Relaxed surfaces of VTcSi4 (P6422)

Miller indices refer to the conventional cell with roughly a = 4.5 Å, c = 12.9 Å. A slab's termination, or an adsorbate's site, needn't be the most stable one. Unless it was free, the lattice is the bulk crystal's, which may come from another functional.

A (0001) slab (12 Si, 3 Tc and 3 V atoms), relaxed in r2SCAN with the first 6 atoms held:
18
Lattice="4.4909 0 0 -2.2454 3.8892 0 0 0 25.3368" pbc="T T F"
Si 1.114 0.643 11.591
Tc -1.123 1.945 11.591
Si 1.131 3.246 11.591
V 2.245 0 13.746
Si 0 1.278 13.746
Si 2.245 2.611 13.746
Si 0.038 1.324 7.239
Si 2.208 2.565 7.239
Tc 2.245 0 7.464
Si 3.419 0.636 9.432
Si -1.174 3.254 9.432
V 1.123 1.945 9.479
Si 3.375 0.625 15.911
Tc 1.123 1.945 15.883
Si -1.13 3.264 15.911
V -1.123 1.945 17.947
Si 1.137 0.688 18.09
Si 1.108 3.202 18.09

A (11-22) slab (60 Si, 15 Tc and 15 V atoms), relaxed in r2SCAN:
90
Lattice="7.7784 0 0 0 13.6897 0 0 0 23.7813" pbc="T T F"
Si 7.11 1.699 7.245
Si 4.461 1.682 7.269
Si 3.247 8.525 7.276
Si 0.574 8.504 7.358
V 5.832 8.513 7.412
Tc 1.936 1.752 7.496
Si 6.409 6.028 7.493
Si 1.474 6.167 7.488
Si 2.488 12.937 7.629
Si 5.361 13.075 7.555
V 7.774 13.019 7.725
Si 0.537 3.838 7.766
Tc 3.925 6.216 7.814
Si 7.146 10.617 7.794
Si 3.288 3.766 7.928
V 5.796 3.707 8.01
Si 4.516 10.522 7.956
Tc 1.929 10.518 8.093
Si 3.26 0.943 9.364
Si 0.658 0.98 9.407
Si 7.114 7.741 9.36
Tc 5.838 1.002 9.459
V 1.932 7.78 9.458
Si 4.521 7.8 9.506
Tc 0.026 5.34 9.75
Si 2.608 5.38 9.707
V 3.936 12.232 9.71
Si 6.511 12.219 9.716
Si 5.207 5.405 9.763
Si 1.252 12.232 9.777
V 1.951 3.015 10.129
Si 4.486 3.018 10.05
Si 7.177 2.979 10.142
Si 0.599 9.819 10.055
Si 3.224 9.838 10.098
Tc 5.819 9.822 10.147
Tc 1.96 0.212 11.521
Si 4.534 0.196 11.537
Si 7.144 0.189 11.526
Si 3.258 7.03 11.521
V 5.85 7.031 11.538
Si 0.637 7.033 11.553
Si 1.316 4.635 11.891
Tc 3.896 4.635 11.891
Si 6.501 4.635 11.891
V 0.011 11.48 11.891
Si 2.626 11.48 11.891
Si 5.171 11.48 11.891
Si 0.637 2.237 12.229
V 5.85 2.239 12.243
Si 4.534 9.074 12.244
Si 3.258 2.24 12.261
Tc 1.96 9.058 12.26
Si 7.144 9.081 12.255
Si 7.177 6.291 13.639
Tc 5.819 13.138 13.634
V 1.951 6.255 13.652
Si 4.486 6.252 13.731
Si 0.599 13.141 13.727
Si 3.224 13.122 13.684
Tc 0.026 3.93 14.032
Si 5.207 3.865 14.018
Si 1.252 10.728 14.004
Si 2.608 3.89 14.074
V 3.936 10.728 14.072
Si 6.511 10.741 14.066
V 1.932 1.491 14.323
Si 4.521 1.47 14.276
Tc 5.838 8.268 14.322
Si 7.114 1.529 14.422
Si 0.658 8.29 14.374
Si 3.26 8.327 14.418
Tc 1.929 12.441 15.689
V 5.796 5.563 15.771
Si 4.516 12.438 15.825
Si 3.288 5.504 15.854
Tc 3.925 3.055 15.968
Si 0.537 5.432 16.015
Si 7.146 12.343 15.987
V 7.774 9.94 16.056
Si 5.361 9.885 16.226
Si 2.488 10.023 16.152
Si 1.474 3.103 16.293
Si 6.409 3.242 16.288
Tc 1.936 7.518 16.285
Si 0.574 0.766 16.423
V 5.832 0.757 16.369
Si 3.247 0.745 16.505
Si 4.461 7.588 16.512
Si 7.11 7.572 16.537

A (10-12) slab (48 Si, 12 Tc and 12 V atoms), relaxed in r2SCAN:
72
Lattice="4.4909 0 0 0 15.0911 0 0 0 27.9066" pbc="T T F"
Si 1.088 2.191 7.324
Si 1.176 14.84 7.318
Si 0.115 4.505 7.843
Si 2.289 12.048 7.886
Si 3.328 1.523 8.22
Si 1.051 9.096 8.405
V 3.362 14.211 8.438
Tc 1.126 6.648 8.58
V 2.293 3.727 8.906
Tc 0.034 11.335 9.01
Si 3.362 5.988 9.315
Si 1.12 13.489 9.465
Tc 1.131 0.93 9.633
V 3.34 8.459 9.554
Si 4.472 3.098 9.921
Si 2.244 10.615 9.936
Si 3.371 0.247 10.627
Si 1.11 5.256 10.574
Si 3.301 12.81 10.573
Si 1.054 7.758 10.681
Si 0.005 9.961 11.14
Si 2.263 2.375 11.232
Tc 3.367 4.533 11.714
Si 3.367 7.055 11.681
V 1.136 12.098 11.737
Si 1.134 14.603 11.722
V 0.009 1.705 12.32
Tc 2.24 9.258 12.303
Si 1.126 3.891 12.827
V 1.117 6.384 12.842
Si 3.396 11.418 12.842
Tc 3.38 13.929 12.84
Si 2.253 1.032 13.386
Si 4.476 8.57 13.373
Si 3.364 3.215 13.946
Si 3.341 5.717 13.948
Si 1.095 10.748 13.958
Si 1.118 13.25 13.961
Si 0.008 0.342 14.52
Si 2.231 7.895 14.533
Tc 1.134 2.536 15.066
Si 1.151 5.047 15.065
V 3.362 10.082 15.064
Si 3.372 12.574 15.08
Tc 4.485 7.207 15.604
V 2.254 14.761 15.587
Si 3.38 1.862 16.185
V 3.381 4.367 16.169
Si 1.122 9.41 16.226
Tc 1.122 11.932 16.192
Si 0.017 14.09 16.674
Si 2.251 6.504 16.767
Si 3.3 8.707 17.226
Si 1.126 1.127 17.28
Si 1.056 3.655 17.334
Si 3.356 11.209 17.332
Si 4.49 5.85 17.97
Si 2.227 13.367 17.986
Tc 3.377 0.444 18.274
Si 3.365 2.976 18.441
V 1.095 8.006 18.353
Si 1.116 10.477 18.592
Tc 2.279 5.13 18.897
V 0.047 12.738 19.001
Tc 3.371 9.817 19.327
V 1.117 2.254 19.469
Si 3.297 7.369 19.502
Si 1.083 14.942 19.687
Si 0.043 4.417 20.021
Si 2.36 11.961 20.064
Si 3.422 1.625 20.589
Si 3.333 14.275 20.582

A (11-21) slab (60 Si, 15 Tc and 15 V atoms), relaxed in r2SCAN with the first 36 atoms held:
90
Lattice="7.7784 0 0 3.8892 13.1256 0 0 0 25.2683" pbc="T T F"
Si 2.603 5.987 10.598
Si 5.175 5.987 10.598
Tc 7.778 5.987 10.598
Si 0.643 1.546 10.976
Si 3.246 1.549 10.959
Tc 5.834 1.547 10.967
V 1.945 3.671 11.336
Si 4.528 3.674 11.321
Si 7.139 3.668 11.351
Si 5.168 12.357 11.705
V 7.778 12.357 11.705
Si 10.389 12.357 11.705
Si 3.25 7.921 12.058
V 5.834 7.918 12.073
Si 8.418 7.915 12.089
Si 4.532 10.043 12.433
Tc 9.723 10.042 12.442
Si 7.135 10.04 12.451
Tc 3.889 5.602 12.811
Si 6.492 5.602 12.811
Si 9.065 5.602 12.811
Tc 1.945 1.163 13.18
Si 4.532 1.162 13.188
Si 7.135 1.165 13.171
V 5.834 3.287 13.548
Si 8.418 3.29 13.533
Si 3.25 3.284 13.564
V 3.889 11.973 13.917
Si 6.5 11.973 13.917
Si 9.057 11.973 13.917
Si 4.528 7.531 14.301
Si 7.139 7.537 14.27
V 9.723 7.534 14.286
Si 8.422 9.659 14.646
Si 3.246 9.656 14.663
Tc 5.834 9.658 14.654
Si 1.263 0.192 7.234
Si 10.392 12.998 7.176
V 3.872 0.007 7.363
Si 3.248 8.703 7.657
Si 8.338 8.681 7.72
V 5.812 8.72 7.761
Si 7.122 10.838 7.86
Si 4.502 10.843 7.979
Tc 9.697 10.779 8.138
Si 6.391 6.294 8.276
Si 9.228 6.374 8.263
Si 4.476 1.989 8.625
Tc 3.904 6.486 8.551
Si 7.131 1.933 8.703
Tc 1.934 1.945 8.888
Si 8.337 4.102 8.917
V 5.81 4.047 9.143
Si 3.286 4.087 9.066
Si 6.5 12.721 9.448
V 3.877 12.749 9.497
Si 9.027 12.796 9.458
Si 7.107 8.269 9.816
Si 4.511 8.329 9.948
V 9.698 8.304 9.904
Si 3.216 10.439 10.211
Si 8.377 10.438 10.177
Tc 5.809 10.435 10.251
Si 5.202 5.213 15.022
Tc 7.806 5.26 15.025
Si 2.615 5.251 15.063
Si 0.631 0.757 15.432
Si 3.242 0.783 15.4
Tc 5.832 0.797 15.354
V 1.94 2.923 15.711
Si 4.529 2.892 15.67
Si 7.13 2.947 15.783
V 7.769 11.591 16.127
Si 5.25 11.503 16.329
Si 10.297 11.593 16.323
Si 3.289 7.141 16.547
V 5.794 7.176 16.467
Si 8.301 7.099 16.702
Tc 9.683 9.191 16.655
Si 4.444 9.288 16.912
Si 7.073 9.312 16.933
Tc 3.93 4.744 17.071
Si 6.409 4.95 17.34
Tc 1.964 0.54 17.437
Si 1.472 4.845 17.358
Si 4.587 0.361 17.634
Si 7.173 0.364 17.645
V 5.861 2.514 17.849
Si 3.315 2.525 17.935
Si 8.362 2.549 17.854
